Relaxed structures: I4/mmm Ba4As2O(110) on R-3 BiI3(01-12)

2 cells of Ba4As2O(110) on 2 of BiI3(01-12), with [1-10] along [2-1-10]; the film is strained by +4.1% and −4.6% in the plane and +0.0% along its normal. The learned potential PET-MAD placed the film on the substrate, for up to three pairs of terminations. DFT then relaxed up to 6 Å on each side of the interface, with the rest of the substrate held and the rest of the film rigid, and the same atoms of each slab alone.

The interface (28 As, 56 Ba, 16 Bi, 48 I and 14 O atoms), relaxed in r2SCAN+rVV10:
162
Lattice="7.5586 0 0 0 16.4428 0 0 0 60.48" pbc="T T F"
I 2.525 1.09 6.93
I 2.525 9.312 6.93
I 1.182 5.063 6.992
I 1.182 13.285 6.992
Bi 0.171 7.525 8
Bi 0.171 15.746 8
I 6.288 2.27 8.714
I 6.288 10.491 8.714
I 5.057 6.265 8.864
I 5.057 14.486 8.864
Bi 3.922 0.82 9.667
Bi 3.922 9.041 9.667
I 2.535 3.412 10.604
I 2.535 11.634 10.604
I 1.255 7.405 10.698
I 1.255 15.626 10.698
I 5.023 0.389 12.532
I 6.306 4.607 12.471
I 5.023 8.61 12.532
I 6.306 12.829 12.471
Bi 3.779 3.075 13.403
Bi 3.779 11.297 13.403
I 2.496 5.751 14.297
I 2.496 13.972 14.297
I 1.283 1.54 14.371
I 1.283 9.762 14.371
Bi 0 4.216 15.264
Bi 0 12.437 15.264
I 6.315 6.902 16.135
I 6.315 15.124 16.135
I 5.032 2.684 16.197
I 5.032 10.905 16.197
I 2.527 8.082 18.018
I 2.527 16.303 18.018
I 1.244 3.863 18.08
I 1.244 12.085 18.08
Bi 0 6.55 18.951
Bi 0 14.771 18.951
I 6.276 1.004 19.844
I 6.276 9.225 19.844
I 5.062 5.015 19.918
I 5.062 13.236 19.918
Bi 3.779 7.69 20.812
Bi 3.779 15.912 20.812
I 2.535 2.156 21.683
I 1.252 6.159 21.744
I 2.535 10.377 21.683
I 1.252 14.38 21.744
I 6.271 3.38 23.442
I 5.095 15.568 23.59
I 5.034 7.382 23.681
I 6.432 11.558 23.701
Bi 3.981 1.873 24.32
Bi 4.056 10.138 24.467
I 1.352 0.195 25.416
I 2.498 4.435 25.468
I 2.7 12.8 25.67
I 1.53 8.61 26.241
Bi 0.286 2.733 26.75
I 5.017 1.355 27.229
I 5.148 9.597 27.322
Bi 0.346 11.614 27.434
I 6.615 5.487 27.471
I 6.295 14.11 27.503
Ba 2.457 15.019 28.42
Ba 3.374 6.251 28.528
Ba 0.2 8.362 29.504
As 0.964 11.783 29.996
Ba 4.259 11.57 30.075
O 1.227 6.225 30.185
O 4.162 14.559 30.266
Ba 1.033 3.543 30.379
As 0.758 0.303 30.648
Ba 4.928 0.847 30.597
As 4.209 3.911 30.73
As 4.691 8.471 30.719
Ba 6.487 14.149 31.581
Ba 6.333 5.948 31.958
Ba 2.561 6.564 32.233
Ba 2.708 14.654 32.233
Ba 0.97 11.444 33.673
As 4.421 12.168 33.725
O 0.632 14.073 33.772
Ba 0.412 0.776 33.941
Ba 4.197 3.297 33.929
As 0.786 3.918 33.937
O 4.592 6.085 33.904
As 4.692 0.107 34.003
Ba 4.88 9.009 33.96
As 0.597 8.346 34.177
Ba 2.629 6.044 35.694
Ba 6.408 6.044 35.693
Ba 2.629 14.265 35.693
Ba 6.408 14.265 35.694
As 0.742 0.034 37.51
Ba 4.519 0.701 37.509
Ba 0.737 3.165 37.509
As 4.515 3.832 37.51
O 0.739 6.043 37.509
As 4.522 8.255 37.51
Ba 0.74 8.922 37.509
Ba 4.517 11.386 37.509
As 0.736 12.053 37.51
O 4.518 14.264 37.509
Ba 2.629 6.044 39.325
Ba 6.408 6.044 39.325
Ba 2.629 14.265 39.325
Ba 6.408 14.265 39.325
As 4.522 0.034 41.142
Ba 0.74 0.701 41.141
Ba 4.517 3.165 41.141
As 0.736 3.832 41.141
O 4.518 6.043 41.141
As 0.742 8.255 41.142
Ba 4.519 8.922 41.141
Ba 0.737 11.386 41.141
As 4.515 12.053 41.141
O 0.739 14.264 41.141
Ba 2.629 6.044 42.957
Ba 6.408 6.044 42.956
Ba 2.629 14.265 42.956
Ba 6.408 14.265 42.957
As 0.742 0.034 44.773
Ba 4.519 0.701 44.772
Ba 0.737 3.165 44.772
As 4.515 3.832 44.773
O 0.739 6.043 44.772
As 4.522 8.255 44.773
Ba 0.74 8.922 44.772
Ba 4.517 11.386 44.772
As 0.736 12.053 44.773
O 4.518 14.264 44.772
Ba 2.629 6.044 46.588
Ba 6.408 6.044 46.588
Ba 2.629 14.265 46.588
Ba 6.408 14.265 46.588
As 4.373 0.029 48.397
Ba 0.908 0.676 48.365
Ba 4.685 3.192 48.368
As 0.59 3.834 48.398
O 4.562 6.034 48.429
As 0.593 8.25 48.397
Ba 4.687 8.897 48.365
Ba 0.905 11.413 48.368
As 4.369 12.055 48.398
O 0.782 14.255 48.429
Ba 2.479 6.044 50.009
Ba 6.258 14.265 50.009
Ba 6.241 6.042 50.472
Ba 2.462 14.263 50.472
As 0.594 0.119 51.766
As 4.376 3.736 51.761
As 4.373 8.34 51.766
As 0.596 11.958 51.761
Ba 4.385 0.573 51.865
Ba 0.597 3.288 51.857
Ba 0.606 8.794 51.865
Ba 4.376 11.51 51.857
O 1.114 6.031 52.183
O 4.893 14.253 52.183
Ba 3.158 6.035 53.568
Ba 6.938 14.256 53.568

The strained slab of I4/mmm Ba4As2O(110) alone (28 As, 56 Ba and 14 O atoms), relaxed in r2SCAN+rVV10:
98
Lattice="7.5586 0 0 0 16.4428 0 0 0 38.4" pbc="T T F"
Ba 3.091 5.918 6.776
Ba 6.868 14.347 6.777
O 1.086 5.92 8.197
O 4.864 14.338 8.2
As 0.765 0.106 8.539
Ba 4.087 0.561 8.506
Ba 0.306 3.262 8.499
As 4.547 3.716 8.536
As 0.415 11.947 8.55
As 4.194 8.317 8.552
Ba 0.981 8.805 8.599
Ba 4.761 11.46 8.598
Ba 6.286 6.234 9.87
Ba 2.507 14.029 9.868
Ba 2.527 5.736 10.308
Ba 6.306 14.526 10.309
O 4.574 6.059 11.899
As 0.785 8.215 11.941
As 4.565 12.05 11.943
O 0.794 14.201 11.9
As 4.314 0.044 11.975
Ba 1.042 0.649 11.981
Ba 4.824 3.176 11.985
As 0.535 3.78 11.977
Ba 4.279 8.854 11.974
Ba 0.501 11.414 11.977
Ba 2.619 6.024 13.754
Ba 6.399 6.024 13.754
Ba 2.62 14.245 13.754
Ba 6.399 14.245 13.754
As 0.733 0.014 15.57
Ba 4.51 0.681 15.569
Ba 0.728 3.145 15.569
As 4.506 3.812 15.57
O 0.729 6.023 15.569
As 4.513 8.235 15.57
Ba 0.731 8.903 15.569
Ba 4.508 11.367 15.569
As 0.726 12.033 15.57
O 4.509 14.244 15.569
Ba 2.62 6.024 17.385
Ba 6.399 6.024 17.385
Ba 2.619 14.245 17.385
Ba 6.399 14.245 17.385
As 4.513 0.014 19.202
Ba 0.731 0.681 19.201
Ba 4.508 3.145 19.201
As 0.726 3.812 19.201
O 4.509 6.023 19.201
As 0.733 8.235 19.202
Ba 4.51 8.903 19.201
Ba 0.728 11.367 19.201
As 4.506 12.033 19.201
O 0.729 14.244 19.201
Ba 2.619 6.024 21.017
Ba 6.399 6.024 21.016
Ba 2.62 14.245 21.016
Ba 6.399 14.245 21.017
As 0.733 0.014 22.833
Ba 4.51 0.681 22.832
Ba 0.728 3.145 22.832
As 4.506 3.812 22.833
O 0.729 6.023 22.832
As 4.513 8.235 22.833
Ba 0.731 8.903 22.832
Ba 4.508 11.367 22.832
As 0.726 12.033 22.833
O 4.509 14.244 22.832
Ba 2.62 6.024 24.648
Ba 6.399 6.024 24.648
Ba 2.619 14.245 24.648
Ba 6.399 14.245 24.648
Ba 0.899 0.656 26.425
Ba 4.675 3.172 26.428
Ba 4.678 8.877 26.425
Ba 0.896 11.393 26.428
As 4.363 0.009 26.457
As 0.581 3.814 26.458
O 4.553 6.014 26.489
As 0.584 8.23 26.457
As 4.36 12.035 26.458
O 0.773 14.235 26.489
Ba 2.469 6.024 28.069
Ba 6.249 14.245 28.069
Ba 6.232 6.022 28.532
Ba 2.453 14.243 28.532
As 0.585 0.099 29.826
As 4.367 3.716 29.821
As 4.364 8.32 29.826
As 0.587 11.938 29.821
Ba 4.376 0.553 29.925
Ba 0.588 3.268 29.917
Ba 0.597 8.774 29.925
Ba 4.367 11.49 29.917
O 1.104 6.011 30.243
O 4.884 14.233 30.243
Ba 3.149 6.015 31.628
Ba 6.928 14.236 31.628

The interface (28 As, 56 Ba, 16 Bi, 48 I and 14 O atoms), relaxed in r2SCAN+rVV10:
162
Lattice="7.5586 0 0 0 16.4428 0 0 0 64" pbc="T T F"
I 6.321 8.171 7.211
I 6.321 16.393 7.211
I 2.477 1.123 9.137
I 2.477 9.345 9.137
Bi 7.331 8.011 9.864
Bi 7.331 16.232 9.864
I 6.257 2.282 10.916
I 6.257 10.503 10.916
I 5.002 6.264 11.02
I 5.002 14.485 11.02
Bi 3.611 0.644 11.973
Bi 3.611 8.866 11.973
I 2.523 3.406 12.784
I 2.523 11.627 12.784
I 1.212 7.41 12.869
I 1.212 15.631 12.869
I 5.023 0.389 14.728
I 6.306 4.607 14.666
I 5.023 8.61 14.728
I 6.306 12.829 14.666
Bi 3.779 3.075 15.599
Bi 3.779 11.297 15.599
I 2.496 5.751 16.492
I 2.496 13.972 16.492
I 1.283 1.54 16.567
I 1.283 9.762 16.567
Bi 0 4.216 17.46
Bi 0 12.437 17.46
I 6.315 6.902 18.331
I 6.315 15.124 18.331
I 5.032 2.684 18.392
I 5.032 10.905 18.392
I 2.527 8.082 20.214
I 2.527 16.303 20.214
I 1.244 3.863 20.276
I 1.244 12.085 20.276
Bi 0 6.55 21.147
Bi 0 14.771 21.147
I 6.276 1.004 22.04
I 6.276 9.225 22.04
I 5.062 5.015 22.114
I 5.062 13.236 22.114
Bi 3.779 7.69 23.007
Bi 3.779 15.912 23.007
I 2.535 2.156 23.878
I 1.252 6.159 23.94
I 2.535 10.377 23.878
I 1.252 14.38 23.94
I 6.363 3.301 25.463
I 6.165 11.667 25.636
I 5.156 7.486 25.782
I 5.086 15.633 25.867
Bi 4.067 1.985 26.554
Bi 3.739 10.079 26.766
I 2.769 4.728 27.181
I 2.477 12.916 27.324
I 1.458 8.465 27.975
I 1.399 0.66 28.351
Bi 7.396 12.021 28.431
Bi 0.491 3.393 28.577
I 5.201 2.217 29.618
I 5.165 9.977 29.611
I 1.56 11.444 30.884
I 1.954 4.456 31.088
Ba 2.046 8.073 31.674
Ba 5.866 15.861 31.752
Ba 6.716 10.581 33.216
Ba 3.663 2.284 33.349
O 0.006 7.971 33.305
O 3.801 15.981 33.267
Ba 2.979 13.31 33.472
Ba 7.34 5.111 33.641
As 6.898 1.889 33.709
As 3.231 5.566 33.736
As 7.2 13.746 33.82
As 3.521 10.166 33.862
Ba 5.261 7.728 35.047
Ba 1.422 16.251 35.017
Ba 1.464 8.151 35.353
Ba 5.209 15.842 35.382
Ba 3.216 4.99 37.015
Ba 7.515 13.161 37.041
As 3.45 1.783 37.107
Ba 6.992 2.434 37.051
As 7.263 5.646 37.088
O 3.499 7.758 37.055
Ba 3.771 10.711 37.112
As 3.259 13.838 37.145
O 7.265 16.133 37.058
As 7.061 10.036 37.221
Ba 1.541 7.812 38.885
Ba 5.32 7.812 38.885
Ba 1.541 16.034 38.885
Ba 5.32 16.034 38.885
As 7.213 1.802 40.702
Ba 3.431 2.47 40.701
Ba 7.208 4.934 40.701
As 3.427 5.6 40.701
O 7.21 7.811 40.701
As 3.434 10.024 40.702
Ba 7.211 10.691 40.701
Ba 3.429 13.155 40.701
As 7.206 13.821 40.701
O 3.43 16.032 40.701
Ba 1.541 7.812 42.516
Ba 5.32 7.812 42.517
Ba 1.541 16.034 42.517
Ba 5.32 16.034 42.516
As 3.434 1.802 44.333
Ba 7.211 2.47 44.332
Ba 3.429 4.934 44.332
As 7.206 5.6 44.333
O 3.43 7.811 44.332
As 7.213 10.024 44.333
Ba 3.431 10.691 44.332
Ba 7.208 13.155 44.332
As 3.427 13.821 44.333
O 7.21 16.032 44.332
Ba 1.541 7.812 46.148
Ba 5.32 7.812 46.148
Ba 1.541 16.034 46.148
Ba 5.32 16.034 46.148
As 7.213 1.802 47.964
Ba 3.431 2.47 47.963
Ba 7.208 4.934 47.963
As 3.427 5.6 47.964
O 7.21 7.811 47.963
As 3.434 10.024 47.964
Ba 7.211 10.691 47.963
Ba 3.429 13.155 47.963
As 7.206 13.821 47.964
O 3.43 16.032 47.963
Ba 1.541 7.812 49.779
Ba 5.32 7.812 49.779
Ba 1.541 16.034 49.779
Ba 5.32 16.034 49.779
As 3.285 1.797 51.588
Ba 7.379 2.444 51.557
Ba 3.597 4.96 51.559
As 7.061 5.602 51.589
O 3.474 7.802 51.62
As 7.064 10.018 51.588
Ba 3.6 10.666 51.557
Ba 7.376 13.182 51.559
As 3.282 13.823 51.589
O 7.253 16.023 51.62
Ba 1.391 7.812 53.2
Ba 5.17 16.033 53.2
Ba 5.153 7.81 53.663
Ba 1.374 16.032 53.663
As 7.065 1.887 54.958
Ba 7.068 5.057 55.048
As 3.288 5.505 54.952
As 3.286 10.109 54.958
Ba 3.289 13.278 55.048
As 7.067 13.726 54.952
Ba 3.298 2.341 55.056
Ba 7.077 10.563 55.056
O 0.026 7.8 55.375
O 3.805 16.021 55.375
Ba 2.071 7.803 56.76
Ba 5.85 16.025 56.76
